Relaxed structures: Cmc21 Si2N2O(110) on Pca21 ZrO2(110)

3 cells of Si2N2O(110) on 2 of ZrO2(110), with [1-10] along [001]; the film is strained by +0.5% and −2.5% in the plane and +0.8% along its normal. The learned potential PET-MAD placed the film on the substrate, for up to three pairs of terminations. DFT then relaxed up to 6 Å on each side of the interface, with the rest of the substrate held and the rest of the film rigid, and the same atoms of each slab alone.

The interface (48 N, 104 O, 48 Si and 40 Zr atoms), relaxed in r2SCAN+rVV10:
240
Lattice="5.0854 0 0 0 14.6202 0 0 0 50.4" pbc="T T F"
O 3.441 0.464 7.398
O 1.215 3.359 7.366
O 3.441 7.774 7.398
O 1.215 10.669 7.366
O 3.852 3.262 7.573
O 3.852 10.572 7.573
Zr 5.019 1.582 7.847
Zr 0.037 4.946 7.815
Zr 5.019 8.892 7.847
Zr 0.037 12.256 7.815
O 0.856 6.869 7.908
O 0.856 14.179 7.908
O 3.312 5.369 8.728
O 3.312 12.679 8.728
Zr 2.553 3.383 9.151
Zr 2.57 7.21 9.163
Zr 2.553 10.693 9.151
Zr 2.57 14.52 9.163
O 1.28 1.692 9.476
O 1.28 9.002 9.476
O 3.845 1.618 9.596
O 0.772 4.556 9.588
O 3.845 8.928 9.596
O 0.772 11.866 9.588
O 3.262 3.972 11.017
O 1.264 6.861 10.969
O 3.262 11.282 11.017
O 1.264 14.171 10.969
O 3.811 6.755 11.132
O 3.811 14.065 11.132
Zr 0.03 1.262 11.283
Zr 0.03 8.573 11.283
Zr 5.068 5.088 11.427
Zr 5.068 12.398 11.427
O 0.712 3.098 11.883
O 0.712 10.408 11.883
O 3.252 1.59 12.334
O 3.252 8.9 12.334
Zr 2.551 6.93 12.846
Zr 2.551 14.24 12.846
Zr 2.551 3.395 12.971
Zr 2.551 10.706 12.971
O 1.272 5.247 13.098
O 1.272 12.557 13.098
O 0.709 0.696 13.193
O 3.814 5.114 13.225
O 0.709 8.007 13.193
O 3.814 12.424 13.225
O 1.272 3.077 14.643
O 1.272 10.387 14.643
O 3.252 0.184 14.676
O 3.252 7.495 14.676
O 3.814 2.944 14.771
O 3.814 10.254 14.771
Zr 0.008 4.796 14.897
Zr 0.008 12.106 14.897
Zr 0.008 1.261 15.022
Zr 0.008 8.571 15.022
O 0.709 6.601 15.534
O 0.709 13.911 15.534
O 3.252 5.098 15.986
O 3.252 12.409 15.986
Zr 2.551 3.129 16.498
Zr 2.551 10.439 16.498
Zr 2.551 6.904 16.623
Zr 2.551 14.214 16.623
O 1.272 1.446 16.75
O 1.272 8.756 16.75
O 0.709 4.205 16.845
O 0.709 11.515 16.845
O 3.814 1.312 16.878
O 3.814 8.623 16.878
O 3.252 3.693 18.328
O 1.272 6.585 18.295
O 3.252 11.003 18.328
O 1.272 13.895 18.295
O 3.814 6.452 18.423
O 3.814 13.762 18.423
Zr 0.008 0.994 18.549
Zr 0.008 8.304 18.549
Zr 0.008 4.769 18.674
Zr 0.008 12.079 18.674
O 0.709 2.799 19.186
O 0.709 10.109 19.186
O 3.289 1.286 19.649
O 3.421 8.59 19.907
O 1.301 4.883 20.219
Zr 2.558 13.974 20.156
Zr 2.549 3.109 20.26
Zr 2.546 6.603 20.279
Zr 2.526 10.433 20.256
O 1.233 12.369 20.347
O 0.894 7.843 20.438
O 3.85 4.782 20.539
O 3.793 12.122 20.519
O 0.843 0.565 20.596
O 1.289 10.439 21.933
O 3.852 2.665 21.963
O 3.523 14.269 21.976
O 4.089 6.77 22.067
O 3.831 10.135 22.052
Zr 0.068 4.876 22.186
O 1.748 6.021 22.179
Zr 0.04 8.535 22.174
Zr 5.024 11.992 22.211
O 1.296 3.059 22.303
Zr 5.032 1.041 22.399
O 0.928 13.66 22.844
O 1.793 8.351 23.052
O 3.696 4.689 23.72
O 3.454 12.119 23.661
Zr 2.672 2.935 23.803
Zr 2.688 10.017 23.791
Zr 2.815 6.727 23.851
O 3.622 1.107 24.025
Zr 2.533 13.939 23.993
O 4.06 8.489 24.056
O 1.143 1.163 24.257
O 0.885 10.988 24.254
O 1.048 5.774 24.446
N 1.608 3.239 25.691
N 1.592 8.002 25.693
N 1.499 13.132 25.736
Si 1.042 1.663 25.848
Si 1.001 11.521 25.784
Si 0.873 6.497 25.899
O 4.371 6.29 26.254
O 4.661 1.402 26.424
O 4.676 11.186 26.445
N 2.194 10.57 26.642
N 2.135 0.843 26.893
N 1.91 5.71 27.061
Si 1.875 8.896 27.085
Si 1.838 4.012 27.203
Si 1.861 13.816 27.243
Si 3.51 1.641 27.538
Si 3.359 6.502 27.542
Si 3.483 11.379 27.501
N 3.261 3.301 27.842
N 3.265 13.041 27.846
N 3.231 8.171 27.87
O 0.719 8.832 28.239
O 0.706 3.675 28.326
O 0.746 13.575 28.392
Si 4.341 4.06 28.926
Si 4.337 8.952 28.905
Si 4.332 13.812 28.947
N 3.963 0.87 29.005
N 3.995 5.749 28.971
N 3.903 10.62 28.985
Si 3.822 1.64 30.535
N 4.19 3.321 30.477
Si 3.83 6.509 30.517
N 4.232 8.188 30.457
Si 3.816 11.378 30.526
N 4.189 13.058 30.482
O 2.32 1.377 31.063
O 2.32 6.25 31.063
O 2.32 11.124 31.063
N 4.878 0.875 31.652
N 4.878 5.749 31.652
N 4.878 10.622 31.652
Si 4.662 4.073 31.953
Si 4.662 8.947 31.953
Si 4.662 13.82 31.953
Si 1.221 1.64 32.22
Si 1.221 6.513 32.22
Si 1.221 11.386 32.22
N 1.005 3.314 32.521
N 1.005 8.187 32.521
N 1.005 13.06 32.521
O 3.567 3.809 33.115
O 3.567 8.683 33.115
O 3.567 13.556 33.115
Si 2.063 4.076 33.642
Si 2.063 8.949 33.642
Si 2.063 13.823 33.642
N 1.701 0.884 33.696
N 1.701 5.757 33.696
N 1.701 10.63 33.696
Si 1.552 1.637 35.235
N 1.906 3.32 35.181
Si 1.552 6.511 35.235
N 1.906 8.193 35.181
Si 1.552 11.384 35.235
N 1.906 13.067 35.181
O 0.049 1.377 35.769
O 0.049 6.25 35.769
O 0.049 11.124 35.769
N 2.607 0.875 36.358
N 2.607 5.749 36.358
N 2.607 10.622 36.358
Si 2.391 4.073 36.658
Si 2.391 8.947 36.658
Si 2.391 13.82 36.658
Si 4.036 1.64 36.925
Si 4.036 6.513 36.925
Si 4.036 11.386 36.925
N 3.82 3.314 37.226
N 3.82 8.187 37.226
N 3.82 13.06 37.226
O 1.296 3.809 37.82
O 1.296 8.683 37.82
O 1.296 13.556 37.82
Si 4.876 4.079 38.344
Si 4.876 8.953 38.344
Si 4.876 13.826 38.344
N 4.525 0.886 38.396
N 4.525 5.76 38.396
N 4.525 10.633 38.396
Si 4.309 1.641 39.929
N 4.686 3.328 39.884
Si 4.309 6.514 39.929
N 4.686 8.201 39.884
Si 4.309 11.388 39.929
N 4.686 13.075 39.884
O 2.768 1.407 40.366
O 2.768 6.281 40.366
O 2.768 11.154 40.366
N 0.265 0.883 41.08
N 0.265 5.756 41.08
N 0.265 10.63 41.08
Si 0.106 4.072 41.351
Si 0.106 8.945 41.351
Si 0.106 13.819 41.351
Si 1.746 1.612 41.645
Si 1.746 6.486 41.645
Si 1.746 11.359 41.645
N 1.547 3.311 41.874
N 1.547 8.185 41.874
N 1.547 13.058 41.874
O 4.135 3.665 42.553
Si 2.666 4.272 42.648
O 4.135 8.538 42.553
Si 2.666 9.146 42.648
O 4.135 13.412 42.553
Si 2.666 14.019 42.648
N 2.321 0.911 43.043
N 2.321 5.784 43.043
N 2.321 10.657 43.043

The strained slab of Cmc21 Si2N2O(110) alone (48 N, 24 O and 48 Si atoms), relaxed in r2SCAN+rVV10:
120
Lattice="5.0854 0 0 0 14.6202 0 0 0 30.24" pbc="T T F"
N 1.295 3.333 6.51
N 1.294 8.206 6.509
N 1.295 13.079 6.51
Si 0.954 1.82 6.895
Si 0.953 6.693 6.895
Si 0.954 11.567 6.895
O 4.57 1.217 7.004
O 4.57 6.091 7.004
O 4.57 10.964 7.004
N 2.076 0.86 7.665
N 2.076 5.733 7.665
N 2.076 10.607 7.665
Si 1.873 4.034 7.903
Si 1.873 8.907 7.903
Si 1.873 13.78 7.903
Si 3.512 1.623 8.204
Si 3.511 6.496 8.204
Si 3.512 11.37 8.204
N 3.359 3.307 8.469
N 3.359 8.181 8.47
N 3.359 13.054 8.47
O 0.856 3.845 9.188
O 0.856 8.719 9.188
O 0.856 13.592 9.188
Si 4.398 4.065 9.624
Si 4.398 8.938 9.624
Si 4.398 13.811 9.624
N 4.011 0.879 9.671
N 4.011 5.752 9.671
N 4.011 10.626 9.671
Si 3.828 1.63 11.216
N 4.182 3.312 11.16
Si 3.828 6.503 11.216
N 4.182 8.185 11.16
Si 3.828 11.377 11.216
N 4.182 13.059 11.16
O 2.325 1.366 11.746
O 2.325 6.239 11.746
O 2.325 11.112 11.746
N 4.883 0.864 12.335
N 4.883 5.737 12.335
N 4.883 10.61 12.335
Si 4.666 4.062 12.635
Si 4.666 8.935 12.635
Si 4.666 13.808 12.635
Si 1.226 1.628 12.903
Si 1.226 6.502 12.903
Si 1.226 11.375 12.903
N 1.01 3.302 13.204
N 1.01 8.176 13.204
N 1.01 13.049 13.204
O 3.572 3.798 13.798
O 3.572 8.671 13.798
O 3.572 13.545 13.798
Si 2.067 4.064 14.325
Si 2.067 8.938 14.325
Si 2.067 13.811 14.325
N 1.706 0.872 14.379
N 1.706 5.745 14.379
N 1.706 10.619 14.379
Si 1.556 1.626 15.918
N 1.911 3.308 15.864
Si 1.556 6.499 15.918
N 1.911 8.182 15.864
Si 1.556 11.373 15.918
N 1.911 13.055 15.864
O 0.054 1.366 16.451
O 0.054 6.239 16.451
O 0.054 11.112 16.451
N 2.612 0.864 17.04
N 2.612 5.737 17.04
N 2.612 10.61 17.04
Si 2.396 4.062 17.34
Si 2.396 8.935 17.34
Si 2.396 13.808 17.34
Si 4.04 1.628 17.608
Si 4.04 6.502 17.608
Si 4.04 11.375 17.608
N 3.824 3.302 17.909
N 3.824 8.176 17.909
N 3.824 13.049 17.909
O 1.301 3.798 18.503
O 1.301 8.671 18.503
O 1.301 13.545 18.503
Si 4.881 4.068 19.027
Si 4.881 8.941 19.027
Si 4.881 13.815 19.027
N 4.53 0.875 19.079
N 4.53 5.748 19.079
N 4.53 10.622 19.079
Si 4.314 1.63 20.612
N 4.69 3.317 20.567
Si 4.314 6.503 20.612
N 4.69 8.19 20.567
Si 4.314 11.376 20.612
N 4.69 13.063 20.567
O 2.773 1.396 21.049
O 2.773 6.269 21.049
O 2.773 11.142 21.049
N 0.269 0.871 21.763
N 0.269 5.745 21.763
N 0.269 10.618 21.763
Si 0.111 4.06 22.034
Si 0.111 8.934 22.034
Si 0.111 13.807 22.034
Si 1.751 1.601 22.328
Si 1.751 6.474 22.328
Si 1.751 11.348 22.328
N 1.552 3.3 22.557
N 1.552 8.173 22.557
N 1.552 13.047 22.557
O 4.139 3.653 23.235
O 4.139 8.527 23.235
O 4.139 13.4 23.235
Si 2.67 4.261 23.331
Si 2.67 9.134 23.331
Si 2.67 14.008 23.331
N 2.326 0.899 23.726
N 2.326 5.772 23.726
N 2.326 10.646 23.726

The interface (48 N, 104 O, 48 Si and 40 Zr atoms), relaxed in r2SCAN+rVV10:
240
Lattice="5.0854 0 0 0 14.6202 0 0 0 50.4" pbc="T T F"
O 2.822 5.507 6.921
O 2.822 12.817 6.921
Zr 2.353 3.627 7.688
Zr 2.353 10.938 7.688
O 3.853 1.582 7.791
O 1.371 1.667 7.809
O 3.853 8.893 7.791
O 1.371 8.977 7.809
Zr 2.623 7.285 7.853
Zr 2.623 14.595 7.853
O 0.573 4.38 7.952
O 0.573 11.69 7.952
O 1.244 6.842 9.309
O 1.244 14.152 9.309
Zr 0.017 1.344 9.426
O 3.165 4.057 9.392
Zr 0.017 8.654 9.426
O 3.165 11.367 9.392
O 3.82 6.774 9.484
O 3.82 14.084 9.484
Zr 0.008 5.056 9.747
Zr 0.008 12.366 9.747
O 0.665 3.089 10.27
O 0.665 10.399 10.27
O 3.212 1.618 10.636
O 3.212 8.928 10.636
Zr 2.52 6.98 11.224
Zr 2.52 14.29 11.224
Zr 2.534 3.383 11.353
Zr 2.534 10.694 11.353
O 0.701 0.701 11.53
O 1.275 5.254 11.461
O 0.701 8.011 11.53
O 1.275 12.564 11.461
O 3.812 5.104 11.576
O 3.812 12.414 11.576
O 3.252 0.184 13.025
O 1.272 3.077 12.992
O 3.252 7.495 13.025
O 1.272 10.387 12.992
O 3.814 2.944 13.12
O 3.814 10.254 13.12
Zr 0.008 4.796 13.246
Zr 0.008 12.106 13.246
Zr 0.008 1.261 13.371
Zr 0.008 8.571 13.371
O 0.709 6.601 13.884
O 0.709 13.911 13.884
O 3.252 5.098 14.336
O 3.252 12.409 14.336
Zr 2.551 3.129 14.848
Zr 2.551 10.439 14.848
Zr 2.551 6.904 14.973
Zr 2.551 14.214 14.973
O 1.272 1.446 15.099
O 1.272 8.756 15.099
O 3.814 1.312 15.227
O 0.709 4.205 15.194
O 3.814 8.623 15.227
O 0.709 11.515 15.194
O 1.272 6.585 16.644
O 1.272 13.895 16.644
O 3.252 3.693 16.677
O 3.252 11.003 16.677
O 3.814 6.452 16.772
O 3.814 13.762 16.772
Zr 0.008 0.994 16.899
Zr 0.008 8.304 16.899
Zr 0.008 4.769 17.024
Zr 0.008 12.079 17.024
O 0.709 2.799 17.536
O 0.709 10.109 17.536
O 3.252 1.297 17.988
O 3.252 8.607 17.988
Zr 2.551 6.637 18.5
Zr 2.551 13.947 18.5
Zr 2.551 3.102 18.625
Zr 2.551 10.412 18.625
O 0.709 0.403 18.846
O 1.272 4.954 18.751
O 0.709 7.713 18.846
O 1.272 12.264 18.751
O 3.814 4.821 18.879
O 3.814 12.131 18.879
O 3.24 7.116 20.318
O 1.273 10.026 20.269
O 3.325 14.448 20.338
O 1.285 2.888 20.351
O 3.784 10.006 20.43
O 3.83 2.675 20.484
Zr 0.029 4.515 20.539
Zr 0.045 11.828 20.515
Zr 0.028 0.988 20.69
Zr 5.045 8.287 20.657
O 0.808 13.605 21.014
O 0.71 6.372 21.181
O 3.409 4.834 21.701
O 3.422 12.088 21.96
Zr 2.519 10.125 22.167
O 1.352 1.209 22.278
Zr 2.631 2.876 22.34
Zr 2.503 6.531 22.265
O 3.624 8.282 22.343
Zr 2.531 14.036 22.299
O 0.769 11.193 22.369
O 3.885 1.042 22.599
O 1.098 8.503 22.566
O 1.033 4.305 22.691
O 0.917 13.608 23.5
Zr 4.659 11.949 23.884
O 3.563 3.428 24.006
O 3.8 6.406 23.962
O 3.674 10.137 23.951
Zr 4.784 8.28 24.115
O 3.512 13.637 24.154
Zr 5.083 0.435 24.332
Zr 5.005 4.717 24.332
O 1.046 2.138 24.72
O 1.091 6.709 24.729
O 1.12 11.467 24.969
N 0.564 8.883 26.035
N 0.75 4.234 26.219
N 0.725 13.943 26.156
Si 1.188 2.604 26.27
Si 1.231 7.332 26.278
Si 1.263 12.323 26.333
O 2.774 7.176 26.722
O 2.671 2.239 26.778
O 2.802 12.069 26.767
N 0.09 1.749 27.299
N 0.177 6.594 27.42
N 0.205 11.489 27.43
Si 0.356 9.772 27.525
Si 0.351 0.074 27.637
Si 0.335 4.926 27.713
Si 3.772 2.512 27.939
Si 3.837 7.393 27.955
Si 3.864 12.264 27.98
N 3.966 4.189 28.243
N 4.073 9.051 28.27
N 4.043 13.938 28.297
O 1.545 9.472 28.6
O 1.468 14.477 28.791
O 1.414 4.633 28.884
Si 2.952 9.813 29.32
Si 2.955 0.081 29.369
N 3.31 1.767 29.419
Si 2.923 4.945 29.376
N 3.284 6.63 29.405
N 3.279 11.502 29.415
N 3.101 4.202 30.913
N 3.052 9.071 30.883
N 3.079 13.942 30.908
Si 3.447 2.519 30.96
Si 3.44 7.393 30.951
Si 3.442 12.258 30.955
O 4.947 2.257 31.49
O 4.947 7.131 31.49
O 4.947 12.004 31.49
N 2.389 1.755 32.079
N 2.389 6.629 32.079
N 2.389 11.502 32.079
Si 2.605 0.08 32.379
Si 2.605 4.954 32.379
Si 2.605 9.827 32.379
Si 0.96 2.52 32.647
Si 0.96 7.393 32.647
Si 0.96 12.267 32.647
N 1.176 4.194 32.948
N 1.176 9.067 32.948
N 1.176 13.941 32.948
O 3.699 4.69 33.542
O 3.699 9.563 33.542
O 3.699 14.437 33.542
Si 0.119 0.083 34.069
N 0.48 1.764 34.123
Si 0.119 4.956 34.069
N 0.48 6.637 34.123
Si 0.119 9.83 34.069
N 0.48 11.511 34.123
N 0.275 4.2 35.608
N 0.275 9.074 35.608
N 0.275 13.947 35.608
Si 0.63 2.518 35.662
Si 0.63 7.391 35.662
Si 0.63 12.265 35.662
O 2.132 2.257 36.195
O 2.132 7.131 36.195
O 2.132 12.004 36.195
N 4.659 1.755 36.784
N 4.659 6.629 36.784
N 4.659 11.502 36.784
Si 4.876 0.08 37.084
Si 4.876 4.954 37.084
Si 4.876 9.827 37.084
Si 3.231 2.52 37.352
Si 3.231 7.393 37.352
Si 3.231 12.267 37.352
N 3.447 4.194 37.653
N 3.447 9.067 37.653
N 3.447 13.941 37.653
O 0.885 4.69 38.247
O 0.885 9.563 38.247
O 0.885 14.437 38.247
Si 2.391 0.086 38.771
N 2.742 1.767 38.823
Si 2.391 4.96 38.771
N 2.742 6.64 38.823
Si 2.391 9.833 38.771
N 2.742 11.514 38.823
N 2.581 4.208 40.311
N 2.581 9.082 40.311
N 2.581 13.955 40.311
Si 2.957 2.521 40.356
Si 2.957 7.395 40.356
Si 2.957 12.268 40.356
O 4.498 2.288 40.793
O 4.498 7.161 40.793
O 4.498 12.034 40.793
N 1.917 1.763 41.507
N 1.917 6.637 41.507
N 1.917 11.51 41.507
Si 2.075 0.079 41.778
Si 2.075 4.952 41.778
Si 2.075 9.826 41.778
Si 0.435 2.493 42.072
Si 0.435 7.366 42.072
Si 0.435 12.239 42.072
N 0.634 4.192 42.301
N 0.634 9.065 42.301
N 0.634 13.938 42.301
O 3.132 4.545 42.979
O 3.132 9.419 42.979
O 3.132 14.292 42.979
Si 4.601 0.28 43.075
Si 4.601 5.153 43.075
Si 4.601 10.026 43.075
N 4.945 1.791 43.47
N 4.945 6.664 43.47
N 4.945 11.538 43.47
